Relaxed structures: Fm-3m MgO(100) on P4/nmm ThOTe(001)

2 cells of MgO(100) on 1 of ThOTe(001), with [010] along [100]; the film is strained by −1.3% and −1.3% in the plane and +1.0% along its normal. The learned potential PET-MAD placed the film on the substrate, for up to three pairs of terminations. DFT then relaxed up to 6 Å on each side of the interface, with the rest of the substrate held and the rest of the film rigid, and the same atoms of each slab alone.

The interface (18 Mg, 24 O, 6 Te and 6 Th atoms), relaxed in r2SCAN+rVV10:
54
Lattice="4.1307 0 0 0 4.1307 0 0 0 56" pbc="T T F"
Te 2.063 0 7.547
Th 4.127 2.065 9.098
O 2.065 2.066 10.341
O 0 4.13 10.339
Th 2.063 0.001 11.608
Te 0 2.065 13.076
Te 2.065 0 15.204
Th 0 2.065 16.692
O 0 0 17.973
O 2.065 2.065 17.973
Th 2.065 0 19.254
Te 0 2.065 20.742
Te 2.065 0 22.87
Th 0 2.066 24.356
O 0 0 25.631
O 2.065 2.066 25.631
Th 2.065 0 26.895
Te 0 2.066 28.483
Mg 0.008 2.062 31.797
O 2.074 2.062 31.78
O 0.008 4.128 31.78
Mg 2.074 4.128 31.829
O 0.008 2.062 33.915
Mg 2.074 2.062 33.912
Mg 0.008 4.128 33.912
O 2.074 4.128 33.918
Mg 0.008 2.062 36.03
O 2.074 2.062 36.03
O 0.008 4.128 36.03
Mg 2.074 4.128 36.032
O 0.008 2.062 38.145
Mg 2.074 2.062 38.145
Mg 0.008 4.128 38.145
O 2.074 4.128 38.145
Mg 0.008 2.062 40.258
O 2.074 2.062 40.258
O 0.008 4.128 40.258
Mg 2.074 4.128 40.258
O 0.008 2.062 42.37
Mg 2.074 2.062 42.37
Mg 0.008 4.128 42.37
O 2.074 4.128 42.37
Mg 0.007 2.061 44.485
O 2.072 2.061 44.467
O 0.007 4.126 44.467
Mg 2.073 4.126 44.485
O 0.006 2.06 46.574
Mg 2.072 2.06 46.594
Mg 0.007 4.125 46.594
O 2.072 4.125 46.574
Mg 0.007 2.059 48.697
O 2.072 2.059 48.711
O 0.007 4.124 48.711
Mg 2.072 4.124 48.697

The strained slab of Fm-3m MgO(100) alone (18 Mg and 18 O atoms), relaxed in r2SCAN+rVV10:
36
Lattice="4.1307 0 0 0 4.1307 0 0 0 30.24" pbc="T T F"
O 2.075 2.063 6.632
O 0.01 4.128 6.632
Mg 0.01 2.063 6.671
Mg 2.075 4.128 6.671
O 0.01 2.063 8.775
Mg 2.075 2.063 8.769
Mg 0.01 4.128 8.769
O 2.075 4.128 8.775
Mg 0.01 2.063 10.891
O 2.075 2.063 10.89
O 0.01 4.128 10.89
Mg 2.075 4.128 10.891
O 0.01 2.063 13.008
Mg 2.075 2.063 13.008
Mg 0.01 4.129 13.008
O 2.075 4.129 13.008
Mg 0.01 2.063 15.12
O 2.075 2.063 15.12
O 0.01 4.129 15.12
Mg 2.075 4.129 15.12
O 0.01 2.063 17.233
Mg 2.075 2.063 17.233
Mg 0.01 4.129 17.233
O 2.075 4.129 17.233
Mg 0.009 2.062 19.348
O 2.074 2.062 19.329
O 0.009 4.127 19.329
Mg 2.074 4.127 19.348
O 0.008 2.061 21.437
O 2.073 4.126 21.437
Mg 2.074 2.061 21.456
Mg 0.009 4.126 21.456
Mg 0.009 2.06 23.56
O 2.074 2.06 23.573
O 0.009 4.126 23.573
Mg 2.074 4.125 23.56
